Relaxed point defects in HfP2S6 (P42/m)

Each is one defect in a periodic cell, named by the atoms that it adds and removes. Nearby atoms may have rearranged, and its site needn't be the most stable one. Unless it was free, the lattice is the bulk crystal's, which may come from another functional.

One Hf vacancy (Hf7P16S48, charge +2), relaxed in r2SCAN+rVV10:
71
Lattice="-13.3493 0 0 0 -13.3493 0 -6.6746 -6.6746 9.5046" pbc="T T T"
S -5.697 -8.008 0.006
P -11.145 -6.34 0.047
S -1.138 -5.535 0.002
P -9.026 -7.119 0.135
P -1.961 -13.182 0.174
S -11.002 -11.485 1.503
S -4.65 -5.266 1.548
S -4.748 -11.648 1.55
S -2.145 -8.224 1.623
S -8.719 -1.296 1.732
S -11.435 -5.34 1.77
S -8.784 -8.006 1.916
S -1.74 -13.584 2.303
Hf -13.473 -6.833 2.335
Hf -6.64 -13.263 2.387
Hf -6.665 -6.643 2.365
S -12.299 -2.175 2.896
S -5.166 -15.275 2.986
S -12.078 -8.907 3.002
S -8.018 -4.543 2.962
S -15.378 -11.73 3.087
S -8.077 -11.253 3.058
S -5.281 -8.666 3.111
S -14.888 -4.8 3.092
S -5.362 -5.584 4.626
P -6.946 -4.322 4.647
P -13.059 -15.665 4.684
P -6.198 -15.56 4.693
S -7.845 -14.376 4.703
S -5.421 -12.225 4.733
P -13.891 -11.391 4.717
P -13.135 -9.16 4.683
S -14.7 -7.891 4.671
S -12.186 -5.815 4.749
S -12.295 -12.571 4.763
P -7.053 -11.024 4.777
P -6.305 -8.912 4.826
P -13.789 -4.572 4.75
S -7.886 -7.652 4.944
S -14.81 -14.74 5.082
S -11.913 -15.469 6.331
S -8.014 -4.593 6.331
S -5.193 -15.322 6.409
S -14.954 -11.533 6.406
S -12.099 -8.974 6.409
S -8.085 -11.3 6.481
S -5.23 -8.714 6.511
S -14.725 -4.787 6.504
Hf -13.478 -13.575 7.142
Hf -6.694 -13.361 7.122
Hf -13.187 -6.751 7.123
Hf -6.509 -6.578 7.12
S -11.127 -18.626 7.641
S -17.821 -18.483 7.608
S -8.712 -14.832 7.715
S -11.406 -12.124 7.663
S -15.261 -8.111 7.846
S -18.02 -11.957 7.862
S -15.487 -14.963 8.017
S -8.334 -8.083 8.474
S -7.481 -18.31 9.196
P -9.018 -13.837 9.43
P -11.125 -13.085 9.408
S -18.793 -7.637 9.376
P -10.93 -19.448 9.465
P -17.714 -19.295 9.456
S -14.22 -18.794 9.491
S -19.029 -14.639 9.5
S -14.462 -12.195 9.493
S -12.011 -7.816 9.47
P -15.501 -7.004 9.49

One Hf vacancy (Hf7P16S48, charge +4), loosely relaxed in r2SCAN+rVV10:
71
Lattice="-13.3493 0 0 0 -13.3493 0 -6.6746 -6.6746 9.5046" pbc="T T T"
S -5.732 -7.968 0.006
S -12.393 -7.91 0.011
S -7.66 -12.307 0.078
P -9.036 -7.079 0.116
P -11.14 -6.308 0.06
S -7.828 -5.455 0.109
S -1.168 -5.468 0.057
P -8.39 -0.776 0.062
S -11.001 -11.492 1.497
S -4.735 -5.261 1.639
S -4.744 -11.825 1.689
S -2.146 -8.183 1.655
S -11.404 -5.316 1.791
S -8.649 -1.573 1.811
S -14.62 -13.189 1.876
S -8.806 -8.072 1.855
Hf -13.468 -6.775 2.326
Hf -6.725 -6.714 2.359
Hf -6.664 -13.305 2.565
S -12.074 -8.851 2.938
S -15.294 -11.61 3.046
S -5.293 -8.725 3.005
S -12.003 -2.236 2.982
S -5.241 -15.372 3.102
S -8.139 -11.333 3.14
S -14.855 -4.721 3.116
S -8.232 -4.725 3.339
P -13.078 -9.145 4.636
P -12.914 -15.543 4.68
S -12.212 -12.476 4.702
P -13.827 -11.342 4.654
P -6.246 -9.006 4.739
S -14.645 -7.865 4.743
S -5.348 -5.62 4.691
P -6.259 -15.561 4.832
S -7.916 -14.406 4.796
S -5.436 -12.292 4.776
P -7.058 -11.074 4.825
S -12.168 -5.801 4.751
P -13.786 -4.583 4.786
P -6.913 -4.362 4.768
S -7.843 -7.773 4.912
S -14.686 -14.664 4.953
S -14.945 -11.513 6.305
S -11.963 -8.95 6.321
S -11.881 -15.4 6.394
S -5.091 -8.815 6.399
S -5.27 -15.35 6.543
S -8.068 -11.24 6.543
S -14.71 -4.806 6.536
S -8.304 -4.845 6.473
Hf -13.141 -6.835 7.048
Hf -6.395 -6.805 6.992
Hf -13.458 -13.515 7.121
Hf -6.726 -13.322 7.229
S -17.855 -18.509 7.578
S -11.352 -18.482 7.748
S -8.794 -14.723 7.748
S -11.438 -12.042 7.722
S -15.495 -14.842 7.939
S -18.036 -11.908 7.888
S -15.182 -8.354 7.855
S -8.449 -7.899 8.259
S -7.784 -17.942 8.524
S -11.88 -7.925 9.345
P -8.737 -19.653 9.405
P -18.054 -19.156 9.447
S -18.826 -7.619 9.358
P -11.026 -19.461 9.477
P -9.072 -13.76 9.493
P -11.188 -13.019 9.457

One Hf vacancy (Hf7P16S48, charge -2, atomic moments summing to 1.3 μB), relaxed in r2SCAN+rVV10:
71
Lattice="-13.3493 0 0 0 -13.3493 0 -6.6746 -6.6746 9.5046" pbc="T T T"
P -11.141 -12.836 0.023
S -12.298 -7.911 0.014
S -5.614 -7.889 0.034
P -8.975 -7.062 0.018
P -2.269 -7.042 0.02
P -11.079 -6.298 0.024
P -4.374 -6.284 0.032
S -7.733 -5.458 0.027
S -1.054 -5.427 0.007
P -2.222 -0.489 0.017
S -11.235 -11.744 1.615
S -2.1 -1.551 1.627
S -4.623 -11.968 1.675
S -8.729 -8.083 1.729
S -2.021 -8.086 1.716
S -11.32 -5.253 1.72
S -8.734 -1.39 1.662
S -4.605 -5.281 1.756
Hf -6.684 -13.351 2.305
Hf -13.347 -6.673 2.436
Hf -6.677 -6.675 2.378
S -5.258 -15.369 3.027
S -8.094 -11.322 3.023
S -5.271 -8.729 3.023
S -8.076 -4.609 3.006
S -11.732 -15.479 3.142
S -14.9 -11.285 3.117
S -11.967 -8.736 3.07
S -14.716 -4.607 3.07
P -12.821 -15.573 4.734
P -6.303 -15.613 4.722
S -7.92 -14.4 4.731
S -5.439 -12.29 4.741
P -13.835 -11.151 4.723
P -7.056 -11.077 4.723
P -6.298 -8.971 4.732
S -7.901 -7.727 4.719
S -5.463 -5.614 4.726
P -7.064 -4.368 4.722
P -13.018 -9.032 4.771
S -14.584 -7.729 4.759
S -12.12 -5.647 4.769
P -13.672 -4.326 4.778
S -14.502 -14.439 4.938
S -12.15 -12.273 4.951
S -5.273 -15.368 6.433
S -8.095 -11.326 6.43
S -5.27 -8.731 6.43
S -8.108 -4.61 6.411
S -11.868 -15.372 6.512
S -14.812 -11.337 6.489
S -11.974 -8.73 6.467
S -14.739 -4.628 6.46
Hf -13.341 -13.354 7.124
Hf -6.676 -13.34 7.124
Hf -13.356 -6.68 7.121
Hf -6.682 -6.664 7.133
S -11.313 -18.635 7.786
S -18.008 -18.55 7.752
S -15.411 -14.764 7.824
S -8.701 -14.75 7.814
S -18 -11.939 7.819
S -15.416 -8.052 7.774
S -8.7 -8.143 7.759
S -11.306 -11.908 7.858
S -7.774 -18.828 9.296
S -18.959 -7.834 9.326
P -11.008 -19.689 9.475
S -14.397 -18.796 9.484
S -12.31 -7.907 9.484
P -15.709 -7.005 9.471

One Hf vacancy (Hf7P16S48, charge -4), relaxed in r2SCAN+rVV10:
71
Lattice="-13.3493 0 0 0 -13.3493 0 -6.6746 -6.6746 9.5046" pbc="T T T"
S -12.293 -7.919 0.003
S -5.618 -7.895 0.029
P -8.972 -7.055 0.014
P -2.268 -7.04 0.027
P -11.079 -6.305 0.034
P -4.377 -6.292 0.021
S -7.732 -5.452 0.034
P -11.13 -12.877 0.071
P -2.218 -0.465 0.068
S -8.706 -1.396 1.647
S -4.643 -11.953 1.653
S -11.186 -11.847 1.694
S -8.731 -8.076 1.73
S -2.012 -8.088 1.717
S -11.326 -5.259 1.727
S -4.609 -5.285 1.745
S -2.157 -1.487 1.696
Hf -6.676 -13.348 2.264
Hf -6.677 -6.675 2.373
Hf -13.347 -6.675 2.483
S -5.261 -15.366 3.025
S -8.09 -11.33 3.026
S -5.278 -8.735 3.009
S -8.069 -4.611 3.008
S -14.852 -11.199 3.058
S -11.953 -8.71 3.098
S -14.745 -4.646 3.095
S -11.855 -2.174 3.051
P -12.882 -15.571 4.677
P -6.308 -15.616 4.717
S -7.922 -14.402 4.747
P -13.822 -11.132 4.68
P -7.042 -11.078 4.717
P -6.294 -8.969 4.729
S -7.897 -7.73 4.714
S -5.455 -5.616 4.719
P -7.057 -4.376 4.729
S -5.427 -12.291 4.751
P -13.026 -9.035 4.792
S -14.582 -7.708 4.764
S -12.121 -5.641 4.771
P -13.679 -4.316 4.792
S -14.569 -14.489 4.954
S -12.127 -12.205 4.96
S -5.27 -15.37 6.427
S -11.865 -15.346 6.435
S -14.835 -11.355 6.441
S -8.083 -11.323 6.426
S -5.278 -8.736 6.429
S -8.076 -4.609 6.428
S -11.964 -8.712 6.478
S -14.748 -4.636 6.473
Hf -13.346 -13.348 7.046
Hf -6.675 -13.345 7.126
Hf -13.351 -6.67 7.126
Hf -6.673 -6.67 7.206
S -11.314 -18.626 7.78
S -18.03 -18.534 7.816
S -8.7 -14.752 7.821
S -15.419 -14.739 7.813
S -18.003 -11.939 7.83
S -11.288 -11.943 7.831
S -8.669 -8.156 7.815
S -15.391 -8.059 7.773
S -7.815 -18.799 9.294
S -18.88 -7.894 9.295
P -10.99 -19.695 9.462
S -14.383 -18.79 9.486
S -7.73 -12.099 9.498
S -12.316 -7.902 9.484
P -15.709 -6.997 9.459

One Hf vacancy (Hf7P16S48, charge +1, atomic moments summing to 0.7 μB), loosely relaxed in r2SCAN+rVV10:
71
Lattice="-13.3493 0 0 0 -13.3493 0 -6.6746 -6.6746 9.5046" pbc="T T T"
S -5.689 -7.995 0.016
P -11.142 -6.346 0.046
P -9.032 -7.107 0.118
P -1.974 -13.185 0.187
S -10.998 -11.478 1.483
S -4.748 -11.655 1.554
S -2.143 -8.222 1.619
S -4.649 -5.266 1.559
S -8.714 -1.289 1.725
S -11.43 -5.352 1.77
S -8.787 -7.998 1.899
S -1.73 -13.57 2.316
Hf -6.64 -13.267 2.376
Hf -13.475 -6.831 2.353
Hf -6.653 -6.646 2.353
S -12.251 -2.169 2.949
S -5.164 -15.275 2.991
S -12.102 -8.91 3
S -8.017 -4.554 2.959
S -15.359 -11.695 3.086
S -8.071 -11.254 3.056
S -5.3 -8.679 3.099
S -14.875 -4.798 3.082
S -5.364 -5.591 4.628
P -6.947 -4.33 4.646
P -13.072 -15.724 4.723
P -6.204 -15.566 4.693
S -7.849 -14.381 4.7
S -12.288 -12.558 4.741
S -5.423 -12.228 4.738
P -13.877 -11.375 4.708
P -13.162 -9.168 4.684
S -14.718 -7.886 4.667
S -12.172 -5.812 4.747
P -13.765 -4.548 4.736
P -7.051 -11.024 4.777
P -6.308 -8.915 4.826
S -7.892 -7.661 4.948
S -14.82 -14.757 5.09
S -8.013 -4.596 6.333
S -11.94 -15.491 6.377
S -5.203 -15.327 6.412
S -14.93 -11.522 6.407
S -12.115 -8.963 6.405
S -8.091 -11.301 6.476
S -5.225 -8.713 6.503
S -14.719 -4.779 6.486
Hf -13.464 -13.564 7.124
Hf -6.696 -13.359 7.121
Hf -13.196 -6.737 7.112
Hf -6.509 -6.585 7.133
S -11.127 -18.64 7.648
S -17.826 -18.497 7.602
S -8.719 -14.821 7.711
S -11.398 -12.12 7.666
S -15.255 -8.106 7.85
S -18.022 -11.959 7.86
S -15.462 -14.971 8.016
S -8.355 -8.08 8.477
S -7.496 -18.315 9.198
P -17.692 -19.314 9.45
P -9.018 -13.831 9.43
P -11.121 -13.07 9.411
S -18.81 -7.634 9.377
P -10.928 -19.458 9.471
S -14.219 -18.789 9.488
S -19.028 -14.643 9.497
S -14.465 -12.186 9.478
S -7.808 -12.209 9.503
S -12.015 -7.821 9.479
P -15.52 -6.987 9.484

One Hf vacancy (Hf7P16S48, charge +3, atomic moments summing to 0.6 μB), relaxed in r2SCAN+rVV10:
71
Lattice="-13.3493 0 0 0 -13.3493 0 -6.6746 -6.6746 9.5046" pbc="T T T"
S -5.732 -7.963 0.014
S -12.393 -7.898 0.018
P -2.399 -7.078 0.002
P -8.379 -0.744 0.049
S -7.642 -12.284 0.083
P -9.047 -7.067 0.116
P -11.144 -6.296 0.072
S -1.167 -5.463 0.052
S -7.838 -5.444 0.128
S -10.985 -11.463 1.45
S -4.748 -5.256 1.637
S -4.728 -11.826 1.686
S -2.15 -8.16 1.675
S -11.42 -5.28 1.78
S -8.647 -1.553 1.795
S -14.557 -13.186 1.873
S -8.815 -8.071 1.851
Hf -6.73 -6.718 2.346
Hf -13.466 -6.753 2.371
Hf -6.647 -13.299 2.544
S -12.091 -8.859 2.93
S -5.291 -8.734 3.009
S -11.983 -2.228 3.048
S -5.236 -15.373 3.107
S -15.293 -11.667 3.096
S -8.137 -11.338 3.135
S -14.846 -4.731 3.127
S -8.251 -4.723 3.317
P -13.088 -9.165 4.633
P -12.98 -15.689 4.741
S -12.2 -12.505 4.688
P -13.799 -11.344 4.661
P -6.252 -9.009 4.739
S -14.641 -7.868 4.749
S -12.132 -5.782 4.742
S -5.37 -5.619 4.672
P -6.932 -4.36 4.745
P -6.267 -15.558 4.829
S -7.919 -14.407 4.786
S -5.436 -12.29 4.772
P -7.062 -11.079 4.823
P -13.731 -4.5 4.779
S -7.851 -7.773 4.896
S -14.708 -14.69 5.007
S -14.907 -11.485 6.323
S -11.963 -8.954 6.312
S -11.888 -15.429 6.418
S -5.114 -8.81 6.406
S -8.319 -4.843 6.447
S -5.287 -15.359 6.546
S -8.074 -11.242 6.541
S -14.679 -4.815 6.529
Hf -13.13 -6.815 6.991
Hf -6.429 -6.792 6.987
Hf -13.457 -13.553 7.083
Hf -6.729 -13.32 7.25
S -17.847 -18.525 7.535
S -11.44 -12.047 7.715
S -11.336 -18.484 7.756
S -8.79 -14.728 7.767
S -15.176 -8.331 7.85
S -15.512 -14.825 7.943
S -18.032 -11.912 7.883
S -8.464 -7.912 8.265
S -7.779 -17.986 8.503
P -8.743 -19.676 9.434
P -18.045 -19.143 9.411
S -11.89 -7.928 9.37
S -18.851 -7.591 9.352
P -11.02 -19.472 9.474
P -11.191 -13.009 9.451

One Hf vacancy (Hf7P16S48, charge -1, atomic moments summing to 1.9 μB), relaxed in r2SCAN+rVV10:
71
Lattice="-13.3493 0 0 0 -13.3493 0 -6.6746 -6.6746 9.5046" pbc="T T T"
S -12.317 -7.944 0.002
P -8.995 -7.111 0.05
P -4.396 -6.35 0.017
P -11.092 -6.334 0.022
S -1.08 -5.483 0.007
S -5.634 -7.957 0.068
P -2.161 -0.154 0.112
S -11.112 -11.554 1.516
S -4.731 -11.797 1.608
S -2.05 -8.145 1.7
S -11.346 -5.294 1.719
S -4.612 -5.305 1.717
S -8.768 -1.323 1.673
S -8.751 -8.077 1.793
S -1.905 -14.142 1.982
Hf -6.699 -13.304 2.309
Hf -13.372 -6.731 2.395
Hf -6.686 -6.674 2.381
S -8.057 -4.58 2.933
S -5.264 -15.322 2.988
S -14.783 -11.494 2.986
S -8.121 -11.29 3.046
S -11.982 -8.8 3.042
S -14.703 -4.629 3.033
S -5.295 -8.707 3.1
S -11.733 -15.514 3.186
P -6.298 -15.592 4.692
S -7.922 -14.387 4.71
S -5.46 -12.262 4.74
P -13.793 -11.291 4.696
P -7.084 -11.057 4.75
P -13.037 -9.111 4.728
S -14.61 -7.826 4.737
S -12.13 -5.751 4.745
S -5.469 -5.604 4.686
P -7.062 -4.348 4.658
P -12.835 -15.659 4.778
P -6.342 -8.947 4.798
S -7.941 -7.699 4.821
P -13.669 -4.417 4.753
S -12.131 -12.423 4.929
S -14.55 -14.598 5.011
S -8.13 -4.598 6.331
S -5.265 -15.354 6.399
S -14.839 -11.446 6.412
S -12.006 -8.858 6.444
S -14.74 -4.72 6.427
S -8.12 -11.326 6.456
S -5.318 -8.716 6.503
S -11.883 -15.458 6.554
Hf -6.69 -13.349 7.112
Hf -13.318 -6.741 7.096
Hf -6.669 -6.604 7.14
Hf -13.385 -13.47 7.152
S -11.279 -18.665 7.699
S -17.973 -18.504 7.661
S -8.7 -14.794 7.787
S -17.998 -11.972 7.817
S -11.347 -12 7.825
S -15.401 -8.074 7.792
S -15.439 -14.87 7.889
S -8.594 -8.142 8.102
S -7.756 -18.528 9.194
S -18.964 -7.679 9.374
P -11.018 -19.576 9.472
P -17.779 -19.391 9.471
S -14.348 -18.793 9.461
P -8.964 -13.78 9.501
S -14.421 -12.188 9.494
S -12.214 -7.874 9.487
P -15.681 -6.975 9.454

One Hf vacancy (Hf7P16S48, charge -3, atomic moments summing to 0.7 μB), relaxed in r2SCAN+rVV10:
71
Lattice="-13.3493 0 0 0 -13.3493 0 -6.6746 -6.6746 9.5046" pbc="T T T"
P -11.131 -12.854 0.046
S -12.296 -7.915 0.009
S -5.615 -7.889 0.033
P -8.972 -7.062 0.017
P -2.267 -7.041 0.023
P -11.077 -6.304 0.028
P -4.373 -6.285 0.034
S -7.731 -5.458 0.025
S -1.053 -5.426 0.003
P -2.226 -0.471 0.042
S -11.198 -11.772 1.64
S -8.721 -1.392 1.648
S -4.642 -11.959 1.657
S -8.731 -8.077 1.735
S -2.016 -8.09 1.715
S -11.318 -5.258 1.723
S -2.139 -1.522 1.657
S -4.602 -5.287 1.762
Hf -6.685 -13.35 2.28
Hf -6.677 -6.674 2.379
Hf -13.344 -6.675 2.453
S -5.261 -15.365 3.023
S -8.093 -11.324 3.023
S -5.277 -8.732 3.023
S -8.072 -4.608 3.006
S -11.768 -15.48 3.115
S -14.873 -11.28 3.091
S -11.971 -8.735 3.077
S -14.709 -4.612 3.074
P -12.845 -15.569 4.717
P -6.307 -15.613 4.717
S -7.922 -14.399 4.735
S -5.435 -12.288 4.748
P -13.818 -11.152 4.706
P -7.052 -11.077 4.719
P -6.301 -8.968 4.736
S -7.902 -7.725 4.719
S -5.462 -5.615 4.725
P -7.062 -4.37 4.726
P -13.032 -9.036 4.776
S -14.589 -7.717 4.754
S -12.112 -5.654 4.767
P -13.659 -4.321 4.782
S -14.534 -14.475 4.952
S -12.124 -12.23 4.968
S -5.272 -15.366 6.427
S -8.093 -11.326 6.426
S -5.284 -8.733 6.437
S -8.09 -4.604 6.421
S -11.863 -15.361 6.485
S -14.831 -11.351 6.459
S -11.977 -8.728 6.467
S -14.737 -4.63 6.459
Hf -13.341 -13.35 7.091
Hf -6.676 -13.34 7.121
Hf -13.357 -6.678 7.121
Hf -6.682 -6.662 7.181
S -18.015 -18.55 7.775
S -11.316 -18.639 7.776
S -15.409 -14.759 7.823
S -8.701 -14.747 7.815
S -18 -11.941 7.823
S -15.407 -8.058 7.768
S -8.687 -8.148 7.789
S -11.297 -11.92 7.855
S -7.82 -18.798 9.295
S -18.917 -7.861 9.322
P -11.007 -19.696 9.465
S -14.39 -18.792 9.479
S -12.32 -7.909 9.481
P -15.711 -6.999 9.458

One P vacancy (Hf8P15S48, charge +1), relaxed in r2SCAN+rVV10:
71
Lattice="-13.3493 0 0 0 -13.3493 0 -6.6746 -6.6746 9.5046" pbc="T T T"
S -11.108 -13.341 0
S -5.63 -7.959 0.001
S -12.316 -7.938 -0.001
P -11.082 -6.332 0
S -5.583 -1.196 0
P -2.263 -0.438 -0.001
S -11.314 -12.219 1.685
S -4.622 -11.896 1.699
S -8.726 -8.143 1.698
S -2.055 -8.122 1.703
S -11.32 -5.301 1.707
S -4.662 -5.305 1.702
S -8.671 -1.433 1.707
S -2.058 -1.443 1.722
Hf -6.699 -6.727 2.349
Hf -6.643 -13.325 2.393
Hf -13.37 -6.702 2.361
Hf -13.496 -13.267 2.544
S -12.026 -15.34 2.967
S -11.967 -8.757 3.034
S -14.777 -4.657 3.026
S -8.067 -4.643 2.984
S -5.255 -15.378 3.056
S -14.893 -11.263 3.132
S -8.104 -11.323 3.058
S -5.257 -8.709 3.126
P -13.008 -15.636 4.701
P -6.308 -15.618 4.75
S -7.912 -14.388 4.749
S -12.147 -12.252 4.687
S -5.447 -12.28 4.746
S -14.588 -7.709 4.748
S -7.956 -7.737 4.717
P -13.754 -4.401 4.731
P -7.089 -4.36 4.708
S -14.628 -14.403 4.785
P -7.079 -11.079 4.769
P -13.762 -11.029 4.791
P -6.334 -8.966 4.803
P -12.984 -8.939 4.753
S -12.123 -5.603 4.758
S -5.478 -5.588 4.808
S -11.933 -15.379 6.378
S -11.933 -8.699 6.447
S -14.781 -4.643 6.441
S -8.218 -4.593 6.369
S -5.296 -15.435 6.471
S -14.741 -11.316 6.514
S -8.103 -11.336 6.474
S -5.356 -8.672 6.539
Hf -6.824 -6.6 6.96
Hf -6.693 -13.376 7.143
Hf -13.318 -6.645 7.107
Hf -13.376 -13.4 7.155
S -11.299 -18.57 7.804
S -15.406 -14.818 7.803
S -8.731 -14.797 7.797
S -17.995 -11.975 7.798
S -11.337 -11.982 7.797
S -15.35 -8.107 7.787
S -8.729 -8.133 7.792
S -17.994 -5.548 7.818
P -11.032 -19.608 9.503
S -7.509 -19.012 9.497
S -14.459 -18.791 9.499
P -15.658 -13.782 9.503
P -8.975 -13.766 9.502
P -11.082 -13.014 9.503
S -14.42 -12.177 9.501
S -7.748 -12.153 9.502
P -15.559 -7.117 9.499

One P vacancy (Hf8P15S48, charge -1), loosely relaxed in r2SCAN+rVV10:
71
Lattice="-13.3493 0 0 0 -13.3493 0 -6.6746 -6.6746 9.5046" pbc="T T T"
P -4.277 -13.068 0.009
S -7.383 -12.112 0.021
S -12.329 -7.878 0.008
S -5.655 -7.909 0
P -9.009 -7.037 0.036
P -11.109 -6.264 0.024
S -7.759 -5.444 0.015
S -1.097 -5.422 0.007
S -5.514 -1.318 0.005
P -2.22 -0.491 0
P -8.926 -0.219 0.019
S -1.129 -12.157 0.101
S -11.579 -12.645 1.419
S -4.442 -12.049 1.725
S -8.756 -8.058 1.74
S -2.076 -8.073 1.701
S -11.36 -5.239 1.731
S -4.671 -5.241 1.665
S -1.943 -1.607 1.655
S -8.522 -1.431 1.679
Hf -6.628 -13.378 2.27
Hf -13.389 -6.675 2.414
Hf -6.704 -6.657 2.375
Hf -13.651 -13.269 2.531
S -8.041 -11.324 2.981
S -11.978 -8.747 3.001
S -5.287 -8.698 3.05
S -8.098 -4.592 3.009
S -5.164 -15.371 3.115
S -12.086 -15.32 3.052
S -14.859 -4.687 3.137
S -14.94 -11.202 3.188
S -12.175 -12.273 4.626
P -7.062 -11.083 4.713
S -14.563 -7.71 4.719
S -7.942 -7.729 4.717
S -5.49 -5.598 4.711
P -7.084 -4.342 4.721
P -13.072 -15.649 4.755
P -6.272 -15.609 4.761
S -7.872 -14.381 4.791
S -5.423 -12.26 4.784
P -13.743 -11.002 4.798
P -6.327 -8.966 4.752
P -12.948 -8.919 4.757
S -12.129 -5.566 4.752
P -13.786 -4.413 4.819
S -14.693 -14.411 4.861
S -12 -15.396 6.443
S -8.127 -11.336 6.403
S -11.834 -8.673 6.397
S -5.291 -8.691 6.446
S -8.169 -4.585 6.4
S -5.291 -15.428 6.509
S -14.699 -11.27 6.543
S -14.743 -4.657 6.562
Hf -6.742 -6.611 7.002
Hf -6.686 -13.347 7.112
Hf -13.409 -13.389 7.159
Hf -13.289 -6.681 7.259
S -11.114 -18.698 7.812
S -8.738 -14.743 7.793
S -11.351 -11.966 7.763
S -18.006 -11.921 7.813
S -8.583 -8.192 7.819
S -18.031 -5.563 7.766
S -15.45 -14.765 7.851
S -15.18 -8.086 7.851
S -18.398 -7.014 9.132
P -8.985 -13.715 9.499
P -11.097 -12.973 9.481

One P vacancy (Hf8P15S48, charge -3), loosely relaxed in r2SCAN+rVV10:
71
Lattice="-13.3493 0 0 0 -13.3493 0 -6.6746 -6.6746 9.5046" pbc="T T T"
S -5.632 -7.932 0
S -7.737 -5.457 0.005
S -1.159 -12.032 0.107
S -12.175 -0.742 0.295
S -11.487 -12.511 1.421
S -8.639 -1.461 1.623
S -4.613 -11.97 1.659
S -8.757 -8.077 1.692
S -2.037 -8.105 1.661
S -11.324 -5.272 1.705
S -4.648 -5.294 1.698
S -2.102 -1.441 1.701
Hf -6.756 -13.408 2.191
Hf -13.465 -13.367 2.439
Hf -13.359 -6.691 2.385
Hf -6.71 -6.703 2.44
S -5.269 -15.375 3.016
S -7.986 -11.266 2.981
S -11.954 -8.77 3.001
S -12.023 -15.446 3.069
S -14.849 -11.279 3.13
S -14.808 -4.687 3.083
S -8.126 -4.641 3.088
S -5.186 -8.652 3.157
S -7.98 -7.805 4.571
P -6.303 -15.622 4.714
S -7.904 -14.379 4.745
S -12.141 -12.318 4.716
P -7.001 -11.026 4.722
P -12.951 -8.965 4.744
S -14.565 -7.75 4.683
S -12.118 -5.621 4.693
S -5.461 -5.627 4.66
P -13.023 -15.686 4.767
S -14.632 -14.446 4.832
S -5.405 -12.259 4.81
P -13.732 -11.065 4.77
P -6.307 -8.883 4.832
P -13.756 -4.444 4.787
P -7.046 -4.394 4.775
S -5.252 -15.332 6.409
S -8.116 -11.314 6.384
S -11.875 -8.694 6.406
S -11.972 -15.428 6.469
S -14.715 -11.311 6.507
S -14.777 -4.689 6.487
S -8.04 -4.605 6.495
S -5.303 -8.599 6.552
Hf -6.67 -13.324 7.048
Hf -13.369 -13.389 7.13
Hf -13.396 -6.732 7.254
Hf -6.309 -6.319 7.484
S -11.248 -18.679 7.758
S -17.873 -18.37 7.781
S -15.428 -14.757 7.793
S -8.722 -14.728 7.756
S -11.33 -11.967 7.788
S -17.997 -11.915 7.798
S -15.232 -8.206 7.799
S -8.498 -8.072 7.837
P -15.849 -6.989 9.412
P -11.009 -19.686 9.474
S -14.305 -18.857 9.469
S -18.981 -14.571 9.483
P -15.659 -13.723 9.496
P -8.964 -13.722 9.476
P -17.76 -12.96 9.493
P -11.083 -12.993 9.5
S -7.753 -12.104 9.503
S -12.244 -7.957 9.475
P -8.915 -7.074 9.482

One P vacancy (Hf8P15S48, charge -5), loosely relaxed in r2SCAN+rVV10:
71
Lattice="-13.3493 0 0 0 -13.3493 0 -6.6746 -6.6746 9.5046" pbc="T T T"
S -1.008 -12.09 0.007
S -12.292 -7.905 0
S -5.623 -7.922 0
S -12.087 -1.206 0.008
P -2.257 -0.398 0.005
S -4.716 -11.979 1.696
S -11.075 -11.932 1.66
S -8.735 -8.083 1.696
S -2.031 -8.069 1.701
S -11.287 -5.27 1.701
S -4.637 -5.289 1.707
S -8.941 -1.405 1.655
S -1.946 -1.357 1.718
Hf -7.051 -13.462 1.991
Hf -12.948 -13.223 2.014
Hf -13.329 -6.653 2.428
Hf -6.695 -6.696 2.432
S -11.965 -15.405 3.042
S -5.427 -15.358 2.954
S -14.611 -11.341 2.963
S -8.056 -11.303 3.038
S -11.9 -8.678 3.119
S -5.236 -8.704 3.082
S -8.134 -4.679 3.131
S -14.784 -4.647 3.08
S -7.96 -7.782 4.583
S -12.064 -5.572 4.584
S -5.403 -5.623 4.636
P -13.005 -15.622 4.736
P -6.339 -15.615 4.708
P -13.695 -11.088 4.711
P -7.017 -11.084 4.731
S -14.611 -7.719 4.653
S -12.092 -12.308 4.847
P -13.008 -8.938 4.792
P -6.336 -8.945 4.769
P -13.686 -4.405 4.768
P -7.011 -4.418 4.794
S -14.631 -14.461 4.919
S -7.95 -14.411 4.861
S -5.396 -12.255 4.91
S -11.91 -15.38 6.426
S -5.219 -15.351 6.373
S -14.8 -11.347 6.386
S -8.115 -11.325 6.419
S -12.093 -8.688 6.544
S -5.295 -8.726 6.463
S -14.723 -4.616 6.464
S -7.918 -4.674 6.551
Hf -13.372 -13.377 7.074
Hf -6.66 -13.335 7.067
Hf -13.736 -6.79 7.495
Hf -6.286 -6.561 7.517
S -11.384 -18.673 7.782
S -17.748 -18.624 7.843
S -15.418 -14.754 7.797
S -8.716 -14.741 7.794
S -11.322 -11.959 7.801
S -17.972 -11.945 7.801
S -15.623 -8.084 7.844
S -8.618 -8.049 7.807
P -11.075 -19.632 9.498
S -14.582 -18.809 9.495
P -15.642 -13.728 9.502
P -8.954 -13.719 9.502
P -17.738 -12.972 9.502
P -11.074 -12.985 9.503
S -14.411 -12.122 9.503
S -7.732 -12.107 9.5
S -12.326 -7.937 9.499
P -16.672 -6.679 9.497
